Relaxed point defects in BaB2Se6 (Cmce)

Each is one defect in a periodic cell, named by the atoms that it adds and removes. Nearby atoms may have rearranged, and its site needn't be the most stable one. Unless it was free, the lattice is the bulk crystal's, which may come from another functional.

One Ba vacancy (B12Ba5Se36, charge -2), loosely relaxed in r2SCAN:
53
Lattice="0 0 -10.5152 -11.3975 0 0 -5.6987 11.5733 0" pbc="T T T"
B -12.694 3.836 -10.502
B -10.093 3.829 -10.496
B -10.132 11.562 -10.513
Ba -5.7 3.848 -10.399
Se -8.009 6.274 -9.577
Se -3.369 6.27 -9.569
Se -13.65 10.085 -9.602
Se -9.117 10.079 -9.585
Se -8.932 2.464 -9.534
Se -2.456 2.481 -9.528
Se -5.692 8.55 -9.178
Se -11.398 4.599 -9.062
Se -5.704 0.702 -9.011
Se -11.412 0.778 -6.677
Se -5.708 4.624 -6.702
Se -11.409 8.476 -6.682
Se -14.689 10.167 -6.268
Se -8.069 2.428 -6.226
Se -3.293 2.428 -6.231
Se -13.736 6.276 -6.225
Se -9.028 6.282 -6.236
Se -8.074 10.162 -6.244
B -10.115 0 -5.273
Ba -5.7 -0.001 -5.262
B -6.995 3.86 -5.261
B -4.403 3.853 -5.279
B -10.102 7.719 -5.263
Ba -5.694 7.77 -5.328
B -1.282 0.004 -5.245
B -12.694 7.721 -5.244
Ba -11.405 3.797 -5.124
Se -9.005 1.406 -4.279
Se -2.429 1.397 -4.26
Se -8.083 5.288 -4.287
Se -3.346 5.29 -4.298
Se -13.818 9.14 -4.299
Se -9.016 9.142 -4.3
Se -5.689 3.102 -3.839
Se -11.387 6.967 -3.812
Se -5.683 10.814 -3.832
Se -5.689 6.972 -1.486
Se -11.387 10.86 -1.52
Se -11.393 3.018 -1.368
Se -13.732 5.286 -0.969
Se -9.068 5.287 -0.964
Se -14.623 9.082 -1.008
Se -8.166 9.094 -1.005
Se -7.974 1.478 -0.948
Se -3.432 1.471 -0.926
Ba -11.392 7.709 -0.148
B -6.957 -0.001 -0.016
B -6.992 7.737 -0.045
B -4.392 7.728 -0.039

One Ba vacancy (B12Ba5Se36, charge -1, atomic moments summing to 0.6 μB), relaxed in r2SCAN:
53
Lattice="0 0 -10.5152 -11.3975 0 0 -5.6987 11.5733 0" pbc="T T T"
B -12.71 3.813 -10.393
B -10.105 3.838 -10.416
Ba -5.674 3.836 -10.392
Se -7.972 6.291 -9.602
Se -3.398 6.317 -9.605
Se -13.674 10.09 -9.625
Se -9.114 10.053 -9.61
Se -8.94 2.448 -9.493
Se -2.491 2.445 -9.473
Se -5.688 8.586 -9.308
Se -5.694 0.685 -9.023
Se -11.405 4.609 -8.983
Se -11.416 0.725 -6.717
Se -5.711 4.66 -6.682
Se -11.404 8.49 -6.674
Se -14.747 10.111 -6.257
Se -8.038 2.418 -6.235
Se -3.312 2.431 -6.228
Se -13.727 6.271 -6.235
Se -9.008 6.293 -6.242
Se -8.018 10.141 -6.217
Ba -11.384 3.824 -5.395
B -6.994 3.865 -5.257
B -4.405 3.866 -5.274
B -10.101 7.71 -5.264
B -15.826 11.552 -5.284
B -1.271 0.016 -5.232
B -12.687 7.711 -5.247
Ba -11.393 11.569 -5.211
Ba -5.715 7.742 -5.06
Se -9.04 1.407 -4.312
Se -2.387 1.437 -4.271
Se -8.126 5.259 -4.289
Se -3.319 5.281 -4.301
Se -13.817 9.122 -4.299
Se -9.016 9.132 -4.294
Se -5.689 3.116 -3.828
Se -11.383 6.937 -3.824
Se -5.68 10.877 -3.781
Se -5.685 6.958 -1.561
Se -11.397 10.884 -1.526
Se -11.409 2.991 -1.241
Se -14.598 9.121 -1.066
Se -8.169 9.115 -1.048
Se -7.981 1.514 -0.924
Se -3.407 1.471 -0.916
Se -13.707 5.251 -0.93
Se -9.102 5.271 -0.937
Ba -11.41 7.729 -0.172
B -6.989 7.734 -0.131
B -4.385 7.758 -0.147
B -6.966 0.009 -0.017
B -10.124 11.557 -0.01

One B vacancy (B11Ba6Se36, charge +1), loosely relaxed in r2SCAN:
53
Lattice="0 0 -10.5152 -11.3975 0 0 -5.6987 11.5733 0" pbc="T T T"
B -4.306 7.84 -10.369
B -10.634 11.499 -10.411
Se -8.807 2.208 -9.839
Se -9.513 9.96 -9.701
Se -8.073 6.34 -9.642
Se -2.27 2.304 -9.521
Se -3.28 6.269 -9.484
Se -11.236 4.378 -9.251
Se -13.142 9.537 -9.119
Se -5.72 8.555 -9.016
Se -6.319 0.038 -8.844
Se -5.654 4.637 -6.771
Se -11.405 0.791 -6.645
Se -11.393 8.543 -6.539
Se -7.992 2.449 -6.306
Se -3.275 2.457 -6.211
Se -9.077 6.295 -6.248
Se -13.715 6.388 -6.162
Se -8.055 10.189 -6.208
Se -14.699 10.182 -6.114
B -6.946 3.891 -5.333
B -4.378 3.908 -5.301
Ba -5.695 7.766 -5.31
Ba -5.627 0.041 -5.179
B -1.3 0.043 -5.204
B -10.104 0.051 -5.213
Ba -11.469 3.881 -5.173
B -10.063 7.724 -5.191
B -12.688 7.793 -5.118
Se -9.012 1.544 -4.352
Se -8.04 5.295 -4.359
Se -3.368 5.345 -4.291
Se -8.934 9.128 -4.258
Se -2.434 1.434 -4.225
Se -13.812 9.189 -4.14
Se -5.663 3.172 -3.85
Se -5.687 10.875 -3.764
Se -11.358 6.979 -3.739
Se -11.378 3.065 -1.607
Se -11.853 11.269 -1.568
Se -7.76 1.503 -1.445
Se -5.572 7.277 -1.408
Se -8.854 5.21 -1.107
Se -13.845 5.192 -0.95
Se -8.115 9.25 -0.997
Se -3.868 1.482 -0.637
Se -14.464 9.28 -0.632
Ba -11.319 7.398 -0.361
B -9.953 3.691 -0.219
Ba -5.701 11.565 -0.179
B -12.672 3.72 -0.089
Ba -5.729 4.13 -0.143
B -6.987 7.855 -0.004

One B vacancy (B11Ba6Se36, charge +3, atomic moments summing to 1.3 μB), loosely relaxed in r2SCAN:
53
Lattice="0 0 -10.5152 -11.3975 0 0 -5.6987 11.5733 0" pbc="T T T"
Ba -0.302 0.013 -10.478
B -6.95 7.823 -10.479
Ba -5.514 4.247 -10.27
B -4.249 7.926 -10.268
Se -8.817 2.076 -10.032
Se -9.488 10.012 -9.802
Se -8.049 6.296 -9.621
Se -2.387 2.436 -9.498
Se -14.476 6.429 -9.42
Se -11.167 4.3 -9.22
Se -13.088 9.741 -9.065
Se -6.17 0.185 -8.874
Se -5.736 8.536 -8.94
Se -5.722 4.573 -6.767
Se -11.466 0.757 -6.7
Se -11.391 8.462 -6.602
Se -7.977 2.276 -6.252
Se -9.128 6.204 -6.254
Se -8.124 10.138 -6.26
Se -3.238 2.484 -6.238
Se -13.793 6.392 -6.155
Se -14.853 10.037 -6.143
B -7.001 3.81 -5.327
B -4.389 3.893 -5.327
Ba -5.914 7.62 -5.303
B -15.892 11.553 -5.28
B -7.058 11.566 -5.265
Ba -11.576 3.931 -5.208
B -10.094 7.659 -5.207
B -12.696 7.765 -5.159
Ba -11.123 11.563 -5.249
Se -9.168 1.475 -4.379
Se -8.148 5.162 -4.352
Se -2.427 1.42 -4.263
Se -3.447 5.357 -4.281
Se -8.955 9.071 -4.292
Se -13.722 9.273 -4.234
Se -5.671 3.116 -3.904
Se -5.765 10.794 -3.84
Se -11.399 6.99 -3.738
Se -11.424 3.045 -1.583
Se -11.871 11.4 -1.643
Se -7.398 1.861 -1.474
Se -5.464 7.284 -1.31
Se -8.78 5.148 -1.097
Se -8.073 9.174 -1.04
Se -13.763 5.299 -0.909
Se -3.799 1.555 -0.728
Se -14.52 9.497 -0.484
Ba -11.2 7.332 -0.253
B -9.943 3.651 -0.249
B -12.651 3.771 -0.057
B -4.892 0.001 -0.007

One B vacancy (B11Ba6Se36, charge -1), relaxed in r2SCAN:
53
Lattice="0 0 -10.5152 -11.3975 0 0 -5.6987 11.5733 0" pbc="T T T"
B -7.065 7.576 -10.495
B -4.452 7.797 -10.498
Se -2.293 2.491 -9.568
Se -7.966 6.004 -9.567
Se -3.37 6.292 -9.56
Se -9.265 10.003 -9.581
Se -9.409 2.254 -9.546
Se -13.259 11.016 -9.463
Se -11.363 4.786 -9.368
Se -5.839 8.435 -9.067
Se -5.533 0.747 -8.851
Se -5.674 4.663 -6.668
Se -11.403 8.559 -6.653
Se -11.357 0.811 -6.634
Se -9.088 6.253 -6.29
Se -7.965 2.373 -6.207
Se -3.318 2.424 -6.219
Se -13.631 6.254 -6.231
Se -14.767 10.092 -6.219
Se -7.941 10.134 -6.249
B -6.964 3.867 -5.256
B -4.373 3.879 -5.258
B -10.074 7.734 -5.286
B -10.069 0 -5.227
B -1.255 0.019 -5.23
B -12.663 7.738 -5.231
Ba -11.368 3.863 -5.104
Ba -5.69 7.73 -5.065
Ba -5.602 0.009 -5.023
Se -8.932 1.387 -4.254
Se -2.41 1.405 -4.274
Se -8.133 5.269 -4.34
Se -3.262 5.288 -4.307
Se -13.853 9.08 -4.267
Se -8.924 9.11 -4.334
Se -5.664 3.166 -3.79
Se -11.339 6.999 -3.798
Se -5.672 10.841 -3.773
Se -11.278 11.006 -1.699
Se -11.482 3.115 -1.621
Se -5.722 6.935 -1.431
Se -8.749 4.966 -1.05
Se -13.946 5.284 -1.04
Se -3.33 1.355 -0.92
Se -8.292 8.896 -0.946
Se -14.818 9.309 -0.768
Se -8.031 0.999 -0.652
Ba -11.779 8.063 -0.314
B -10.124 3.763 -0.171
Ba -5.922 11.49 -0.167
B -12.713 3.922 -0.145
Ba -5.586 3.805 -0.04
B -10.236 11.549 -0.033

One B vacancy (B11Ba6Se36, charge -3), relaxed in r2SCAN:
53
Lattice="0 0 -10.5152 -11.3975 0 0 -5.6987 11.5733 0" pbc="T T T"
B -12.824 3.829 -10.461
B -10.239 3.985 -10.465
B -4.531 7.635 -10.483
B -7.09 7.764 -10.482
Ba -5.772 3.562 -10.345
Se -9.008 2.593 -9.646
Se -13.783 10.172 -9.595
Se -9.262 10.161 -9.554
Se -2.459 2.378 -9.527
Se -3.502 6.192 -9.507
Se -8.204 6.379 -9.514
Se -11.57 4.69 -9.026
Se -5.76 8.482 -9.032
Se -5.731 0.65 -8.825
Se -11.315 0.715 -6.753
Se -5.622 4.6 -6.672
Se -11.323 8.442 -6.676
Se -7.986 2.419 -6.255
Se -14.579 10.105 -6.28
Se -3.141 2.465 -6.208
Se -13.732 6.297 -6.199
Se -8.897 6.255 -6.221
Se -7.968 10.13 -6.241
Ba -11.342 3.836 -5.447
B -10.008 7.683 -5.266
Ba -5.639 7.699 -5.278
B -15.697 11.528 -5.332
Ba -11.274 11.539 -5.29
B -6.882 11.551 -5.273
B -6.91 3.822 -5.242
B -4.311 3.835 -5.243
B -12.615 7.707 -5.235
Se -9.021 1.431 -4.333
Se -2.217 1.423 -4.27
Se -8.005 5.236 -4.256
Se -3.296 5.302 -4.252
Se -13.703 9.133 -4.262
Se -8.916 9.106 -4.296
Se -5.572 10.759 -3.868
Se -5.602 3.035 -3.844
Se -11.309 6.892 -3.847
Se -11.308 10.871 -1.747
Se -11.485 3.14 -1.377
Se -5.852 6.872 -1.386
Se -8.2 1.718 -1.154
Se -3.565 1.36 -0.931
Se -13.913 5.242 -0.921
Se -9.289 5.489 -0.926
Se -14.786 9.007 -0.909
Se -8.078 9.238 -0.925
Ba -11.543 8.028 -0.17
Ba -10.93 0.026 -0.037
B -10.446 11.545 -0.003

One B vacancy (B11Ba6Se36, charge +4, atomic moments summing to 0.6 μB), loosely relaxed in r2SCAN:
53
Lattice="0 0 -10.5152 -11.3975 0 0 -5.6987 11.5733 0" pbc="T T T"
B -6.938 7.864 -10.457
Ba -0.323 0.073 -10.282
Ba -5.522 4.286 -10.32
B -4.225 7.931 -10.148
Se -8.813 2.113 -9.992
Se -9.561 10.008 -9.844
Se -8.049 6.331 -9.628
Se -2.463 2.464 -9.49
Se -14.456 6.397 -9.382
Se -11.209 4.298 -9.189
Se -5.754 8.515 -8.862
Se -13.076 9.827 -8.851
Se -6.136 0.257 -8.818
Se -11.474 0.775 -6.793
Se -5.679 4.523 -6.789
Se -11.352 8.409 -6.639
Se -7.95 2.263 -6.314
Se -9.133 6.167 -6.254
Se -8.156 10.101 -6.336
Se -3.197 2.48 -6.22
Se -13.803 6.348 -6.168
Se -14.926 9.963 -6.216
B -10.17 0.028 -5.405
B -6.982 3.778 -5.364
Ba -5.986 7.518 -5.361
B -7.048 11.516 -5.379
Ba -5.371 0.006 -5.255
B -4.368 3.871 -5.31
Ba -11.547 3.911 -5.195
B -10.075 7.635 -5.202
B -12.684 7.727 -5.22
Se -9.113 1.43 -4.445
Se -8.144 5.105 -4.368
Se -13.658 9.316 -4.369
Se -2.362 1.357 -4.285
Se -3.452 5.36 -4.271
Se -8.936 9.074 -4.326
Se -5.71 10.716 -4.022
Se -5.674 3.092 -3.915
Se -11.414 7.008 -3.751
Se -11.945 11.415 -1.606
Se -7.448 1.886 -1.452
Se -11.428 3.019 -1.537
Se -5.396 7.398 -1.255
Se -8.816 5.168 -1.089
Se -8.043 9.235 -1.014
Se -13.773 5.314 -0.911
Se -3.83 1.572 -0.746
B -9.964 3.674 -0.209
Ba -11.237 7.305 -0.216
Se -14.53 9.6 -0.24
B -4.932 0.036 -0.018
B -12.679 3.77 -0.047

One B vacancy (B11Ba6Se36, charge +2, atomic moments summing to 0.6 μB), loosely relaxed in r2SCAN:
53
Lattice="0 0 -10.5152 -11.3975 0 0 -5.6987 11.5733 0" pbc="T T T"
Ba -0.219 0.028 -10.497
B -6.95 7.82 -10.483
B -4.249 7.925 -10.302
Ba -5.516 4.217 -10.249
Se -8.811 2.11 -9.946
Se -9.487 10.002 -9.789
Se -8.05 6.302 -9.617
Se -2.355 2.42 -9.498
Se -14.479 6.433 -9.434
Se -11.184 4.335 -9.212
Se -13.088 9.692 -9.112
Se -5.724 8.545 -8.962
Se -6.188 0.141 -8.879
Se -5.735 4.589 -6.782
Se -11.47 0.743 -6.722
Se -11.413 8.48 -6.578
Se -8.054 2.321 -6.299
Se -3.256 2.484 -6.25
Se -9.114 6.246 -6.249
Se -13.755 6.352 -6.151
Se -14.834 10.05 -6.16
Se -8.128 10.158 -6.241
B -7.021 3.798 -5.356
B -1.353 0.009 -5.257
B -4.411 3.891 -5.342
Ba -5.862 7.673 -5.293
B -15.886 11.55 -5.284
Ba -5.513 0.01 -5.239
Ba -11.494 3.861 -5.199
B -10.102 7.678 -5.195
B -12.712 7.759 -5.141
Se -9.109 1.419 -4.368
Se -8.122 5.186 -4.364
Se -2.439 1.434 -4.271
Se -3.457 5.338 -4.291
Se -8.973 9.096 -4.276
Se -13.801 9.214 -4.209
Se -5.692 3.113 -3.921
Se -5.765 10.813 -3.818
Se -11.398 6.97 -3.737
Se -11.411 3.049 -1.574
Se -11.884 11.438 -1.628
Se -7.391 1.907 -1.41
Se -5.48 7.254 -1.319
Se -8.78 5.138 -1.083
Se -8.063 9.189 -1.03
Se -13.77 5.294 -0.914
Se -3.777 1.54 -0.727
Se -14.503 9.459 -0.559
Ba -11.206 7.342 -0.289
B -9.944 3.647 -0.214
B -12.648 3.776 -0.058
B -10.585 11.569 0

One B vacancy (B11Ba6Se36, charge -2, atomic moments summing to 0.6 μB), relaxed in r2SCAN:
53
Lattice="0 0 -10.5152 -11.3975 0 0 -5.6987 11.5733 0" pbc="T T T"
B -4.437 7.674 -10.493
B -7.054 7.787 -10.456
B -12.835 3.774 -10.446
B -10.212 3.925 -10.422
B -10.427 11.484 -10.371
Ba -5.804 3.703 -10.313
Ba -11.493 7.75 -10.334
Se -13.493 10.339 -9.787
Se -8.937 2.544 -9.656
Se -2.522 2.331 -9.532
Se -3.429 6.22 -9.49
Se -8.197 6.402 -9.476
Se -9.154 10.153 -9.457
Se -5.689 8.536 -9.057
Se -11.568 4.543 -8.964
Se -5.836 0.614 -8.787
Se -11.37 0.686 -6.765
Se -5.642 4.572 -6.736
Se -11.347 8.395 -6.737
Se -8.09 2.497 -6.282
Se -14.571 10.161 -6.316
Se -3.128 2.459 -6.209
Se -13.795 6.293 -6.227
Se -8.854 6.329 -6.192
Se -8.058 10.169 -6.175
Ba -5.639 -0.001 -5.532
Ba -11.325 3.842 -5.489
Ba -5.614 7.726 -5.436
B -15.727 11.546 -5.354
B -6.937 3.843 -5.278
B -4.341 3.822 -5.288
B -12.648 7.685 -5.286
B -10.05 7.697 -5.26
B -6.915 11.568 -5.241
Se -9.064 1.462 -4.362
Se -7.935 5.302 -4.25
Se -3.376 5.314 -4.287
Se -13.685 9.164 -4.335
Se -9.086 9.182 -4.253
Se -2.205 1.478 -4.245
Se -5.635 3.004 -3.906
Se -11.359 6.872 -3.885
Se -5.574 10.743 -3.884
Se -11.479 10.648 -1.398
Se -11.472 3.11 -1.339
Se -5.811 6.916 -1.349
Se -8.135 1.868 -1.238
Se -14.645 8.943 -1
Se -3.696 1.371 -0.88
Se -13.841 5.246 -0.9
Se -9.27 5.457 -0.871
Se -8.078 9.262 -0.875
Ba -16.525 11.542 -0.218

One Se vacancy (B12Ba6Se35, charge +2), loosely relaxed in r2SCAN:
53
Lattice="0 0 -10.5152 -11.3975 0 0 -5.6987 11.5733 0" pbc="T T T"
B -6.878 7.701 -10.49
B -4.3 7.79 -10.49
B -4.331 0.003 -10.409
B -12.644 3.879 -10.4
Ba -5.364 3.98 -10.393
B -6.91 0.082 -10.279
B -10.093 4.037 -10.325
Ba -5.881 11.449 -10.291
Se -14.513 6.412 -9.558
Se -7.904 6.261 -9.526
Se -8.998 10.065 -9.507
Se -2.351 2.481 -9.431
Se -13.769 10.247 -9.413
Se -9.186 2.442 -9.276
Se -11.439 4.769 -8.966
Se -5.615 8.435 -8.999
Se -5.529 0.757 -8.894
Se -5.571 4.655 -7.03
Se -8.32 2.475 -6.879
Se -11.48 0.649 -6.702
Se -11.596 8.41 -6.643
Se -9.168 6.402 -6.385
Se -3.196 2.437 -6.286
Se -13.927 6.281 -6.095
Se -8.113 10.09 -6.146
Se -14.459 10.291 -6.102
B -7.105 3.867 -5.931
B -4.508 3.787 -5.478
Ba -11.441 3.945 -5.513
B -16.067 11.152 -5.494
Ba -11.115 11.407 -5.466
Ba -5.749 7.593 -5.369
B -10.224 7.692 -5.243
B -7.087 11.567 -5.188
B -12.8 7.666 -5.115
Se -8.111 5.139 -4.695
Se -6.047 2.89 -4.41
Se -2.409 1.483 -4.252
Se -3.609 5.178 -4.269
Se -9.107 9.066 -4.233
Se -13.798 9.151 -4.122
Se -5.663 10.794 -3.871
Se -11.437 6.858 -3.779
Se -5.559 7.012 -1.418
Se -11.412 10.964 -1.313
Se -11.251 3.018 -1.163
Se -13.681 5.281 -0.969
Se -3.231 1.425 -0.863
Se -8.975 5.275 -0.886
Se -8.008 9.107 -0.933
Se -14.727 9.337 -0.881
Se -7.853 1.681 -0.599
Ba -11.426 7.804 -0.064

One Se vacancy (B12Ba6Se35, charge -2), relaxed in r2SCAN:
53
Lattice="0 0 -10.5152 -11.3975 0 0 -5.6987 11.5733 0" pbc="T T T"
B -10.238 3.744 -10.454
B -10.223 11.469 -10.453
Ba -5.944 11.479 -10.474
B -12.795 11.449 -10.383
Se -8.026 6.105 -9.577
Se -3.543 6.094 -9.576
Se -2.474 2.366 -9.545
Se -9.214 9.973 -9.495
Se -9.269 2.283 -9.408
Se -13.761 9.929 -9.423
Se -5.832 8.401 -9.184
Se -11.545 4.619 -9.102
Se -5.776 0.747 -9.029
Se -7.093 10.988 -7.007
Se -5.693 4.469 -6.785
Se -11.302 8.474 -6.618
Se -2.886 2.725 -6.219
Se -13.839 6.511 -6.21
Se -8.245 2.421 -6.127
Se -9.042 6.287 -6.109
Se -15.013 10.343 -6.034
Ba -10.246 11.476 -5.672
B -0.563 0.289 -5.483
Ba -5.97 8.097 -5.402
B -6.964 3.764 -5.313
B -4.304 3.917 -5.33
B -12.719 7.885 -5.211
Ba -11.285 4.041 -5.15
B -10.01 7.792 -5.065
B -10.394 0.126 -4.915
Se -1.836 1.449 -4.346
Se -7.911 5.263 -4.268
Se -3.543 5.531 -4.342
Se -13.689 9.397 -4.277
Se -8.796 9.087 -4.198
Se -9.247 1.603 -4.113
Se -5.565 2.932 -3.992
Se -11.498 7.052 -3.743
Se -5.746 10.81 -3.359
Se -5.784 6.942 -1.544
Se -11.498 3.01 -1.416
Se -11.532 10.797 -1.391
Se -2.543 5.166 -1.005
Se -8.372 8.971 -0.991
Se -3.393 1.266 -0.946
Se -9.068 5.063 -0.945
Se -14.715 9.005 -0.9
Se -8.275 1.251 -0.801
Ba -11.487 7.636 -0.252
Ba -5.762 3.757 -0.237
B -7.116 7.609 -0.095
B -12.811 3.794 -0.018
B -4.515 7.597 -0.039

One Se vacancy (B12Ba6Se35, charge +1, atomic moments summing to 0.6 μB), loosely relaxed in r2SCAN:
53
Lattice="0 0 -10.5152 -11.3975 0 0 -5.6987 11.5733 0" pbc="T T T"
B -12.652 3.868 -10.499
B -10.075 3.856 -10.464
B -6.947 7.714 -10.493
B -4.371 7.716 -10.493
B -10.073 11.565 -10.494
Ba -5.646 3.878 -10.397
Ba -11.36 7.726 -10.43
Ba -5.722 11.558 -10.398
Se -2.371 2.462 -9.551
Se -13.763 10.192 -9.576
Se -8.995 2.398 -9.524
Se -8.043 6.31 -9.522
Se -3.217 6.333 -9.539
Se -8.941 10.17 -9.53
Se -5.673 0.746 -9.049
Se -11.375 4.592 -9.02
Se -5.662 8.451 -9.024
Se -11.457 0.684 -6.795
Se -5.76 4.513 -6.743
Se -11.45 8.427 -6.69
Se -14.505 10.205 -6.281
Se -3.248 2.483 -6.233
Se -13.862 6.319 -6.174
Se -8.995 6.334 -6.191
Se -8.141 10.187 -6.174
Se -8.29 2.455 -6.111
B -16.051 11.153 -5.621
Ba -5.586 0.039 -5.49
Ba -11.418 3.942 -5.406
Ba -5.769 7.611 -5.374
B -7.091 3.814 -5.278
B -4.458 3.83 -5.281
B -1.342 0.042 -5.244
B -12.731 7.712 -5.21
B -10.142 7.723 -5.228
Se -2.313 1.522 -4.269
Se -8.055 5.312 -4.259
Se -3.47 5.297 -4.268
Se -13.777 9.195 -4.255
Se -9.126 9.189 -4.245
Se -5.591 10.821 -3.955
Se -5.751 3.014 -3.881
Se -11.426 6.927 -3.808
Se -11.347 3.076 -1.394
Se -5.655 6.935 -1.403
Se -11.358 10.804 -1.417
Se -7.981 1.501 -0.964
Se -3.351 1.451 -0.959
Se -13.688 5.324 -0.963
Se -14.784 9.192 -0.969
Se -7.997 9.167 -0.953
Se -9.032 5.295 -0.924
B -6.953 0.021 -0.014

One Se vacancy (B12Ba6Se35, charge -1, atomic moments summing to 0.6 μB), relaxed in r2SCAN:
53
Lattice="0 0 -10.5152 -11.3975 0 0 -5.6987 11.5733 0" pbc="T T T"
B -12.716 3.807 -10.513
B -10.142 3.776 -10.471
B -12.708 11.5 -10.501
B -10.13 11.497 -10.5
Se -3.483 6.143 -9.562
Se -9.181 2.269 -9.485
Se -2.304 2.323 -9.533
Se -7.93 6.14 -9.54
Se -13.652 9.978 -9.532
Se -9.149 9.999 -9.523
Se -5.723 8.47 -9.173
Se -5.717 0.763 -9.103
Se -11.442 4.631 -9.097
Se -11.309 8.533 -6.713
Se -5.734 4.532 -6.631
Se -7.519 10.517 -6.52
Se -3.073 2.605 -6.201
Se -13.853 6.497 -6.24
Se -15.166 10.333 -6.191
Se -8.13 2.339 -6.11
Se -9.064 6.272 -6.143
B -12.743 7.952 -5.323
Ba -10.788 11.541 -5.336
B -0.826 0.083 -5.219
B -7.018 3.769 -5.191
B -4.337 3.916 -5.228
B -10.052 7.81 -5.187
Ba -5.86 7.848 -5.225
B -10.538 0.07 -5.054
Ba -11.444 4.086 -5.139
Se -13.747 9.49 -4.443
Se -2.023 1.512 -4.312
Se -3.377 5.464 -4.288
Se -8.858 9.11 -4.253
Se -9.419 1.561 -4.233
Se -8.097 5.233 -4.224
Se -5.601 3.038 -3.821
Se -11.522 7.159 -3.828
Se -5.777 10.724 -3.421
Se -11.416 3.102 -1.456
Se -5.723 6.955 -1.529
Se -11.412 10.831 -1.481
Se -13.876 5.171 -0.965
Se -14.632 9.011 -0.97
Se -8.262 8.983 -0.974
Se -8.217 1.282 -0.914
Se -3.281 1.303 -0.944
Se -8.973 5.131 -0.915
Ba -5.719 3.757 -0.258
Ba -11.414 7.655 -0.253
Ba -5.784 11.485 -0.2
B -7.019 7.646 -0.051
B -4.432 7.647 -0.05

One interstitial Ba atom (B12Ba7Se36, charge +2), relaxed in r2SCAN:
55
Lattice="0 0 -10.5152 -11.3975 0 0 -5.6987 11.5733 0" pbc="T T T"
B -4.384 0.026 -10.491
Se -1.817 1.977 -9.796
Se -3.445 6.398 -9.713
Se -9.036 2.45 -9.587
Se -7.934 6.334 -9.572
Se -13.666 10.173 -9.566
Se -9.095 10.122 -9.514
Se -11.362 4.69 -9.192
Se -5.619 8.62 -9.25
Se -5.672 0.913 -9.14
Ba -2.884 4.064 -7.898
Se -11.428 0.869 -6.652
Se -5.768 4.663 -6.575
Se -11.479 8.575 -6.525
Se -7.982 10.091 -6.258
Se -8.044 2.42 -6.173
Se -9.132 6.294 -6.195
Se -14.802 10.126 -6.222
Se -3.87 1.938 -6.016
Se -13.593 6.339 -6.041
B -10.139 0.039 -5.262
B -7.008 11.571 -5.282
B -4.54 3.731 -5.162
B -7.079 3.873 -5.158
B -10.115 7.769 -5.18
Ba -5.797 7.772 -5.106
B -12.685 7.831 -5.022
Ba -11.167 3.897 -4.87
Ba -11.713 11.434 -4.798
Se -9.008 1.394 -4.256
Se -3.202 5.001 -4.282
Se -8.153 5.33 -4.251
Se -8.958 9.168 -4.291
Se -2.456 1.294 -4.239
Se -14.03 9.111 -4.199
Se -5.708 10.866 -3.804
Se -5.831 3.159 -3.657
Se -11.359 7.105 -3.633
Se -11.245 3.202 -1.6
Se -5.712 7.128 -1.615
Se -11.376 10.895 -1.459
Se -14.462 9.148 -1.062
Se -3.263 1.323 -1.039
Se -8.119 1.435 -1.01
Se -2.548 5.031 -0.976
Se -8.974 5.373 -0.978
Se -8.154 9.192 -0.974
Ba -16.798 11.46 -0.466
Ba -5.943 3.93 -0.404
B -4.397 7.865 -0.222
B -12.567 3.774 -0.116
B -10.024 3.903 -0.074
Ba -11.304 7.806 -0.134
B -6.972 7.807 -0.084
B -6.955 0.087 -0.02

One interstitial Ba atom (B12Ba7Se36, charge +1, atomic moments summing to 0.6 μB), loosely relaxed in r2SCAN:
55
Lattice="0 0 -10.5152 -11.3975 0 0 -5.6987 11.5733 0" pbc="T T T"
B -4.21 7.99 -10.441
Se -1.818 1.998 -9.669
Se -9.002 2.488 -9.603
Se -9.14 10.078 -9.576
Se -13.559 10.37 -9.62
Se -7.893 6.34 -9.517
Se -14.21 6.976 -9.417
Se -5.558 1.047 -9.297
Se -11.458 4.699 -9.205
Se -5.652 8.698 -9.126
Ba -3.479 4.212 -8.349
Se -11.45 0.774 -6.642
Se -11.465 8.425 -6.635
Se -5.803 4.718 -6.352
Se -14.828 10.032 -6.263
Se -8.045 2.36 -6.21
Se -9.125 6.167 -6.169
Se -8 10.048 -6.214
Se -13.833 6.181 -6.067
Se -3.591 2.198 -6.01
B -15.837 11.513 -5.289
B -12.734 7.685 -5.193
B -10.144 7.667 -5.232
B -7.011 11.519 -5.234
B -7.134 3.784 -5.096
Ba -11.543 11.425 -5.055
Ba -11.355 3.783 -4.963
B -4.478 3.792 -5.013
Ba -5.733 7.727 -4.927
Se -9.003 1.302 -4.312
Se -13.919 9.066 -4.285
Se -9.018 9.074 -4.288
Se -2.422 1.284 -4.177
Se -8.299 5.172 -4.173
Se -3.201 5.073 -4.078
Se -11.44 6.967 -3.753
Se -5.689 10.812 -3.778
Se -5.838 3 -3.683
Se -11.256 3.222 -1.571
Se -11.334 10.993 -1.587
Se -5.481 7.114 -1.357
Se -8.194 1.5 -1.09
Se -3.032 1.245 -1.048
Se -8.107 9.132 -0.981
Se -14.528 9.352 -1.03
Se -2.793 4.848 -0.863
Se -9.032 5.451 -0.914
Ba -6.113 3.923 -0.598
Ba -16.877 11.494 -0.445
B -6.895 0.228 -0.158
Ba -11.385 7.873 -0.244
B -4.309 0.026 -0.094
B -12.656 3.753 -0.135
B -10.074 3.938 -0.035
B -6.891 7.824 0.001
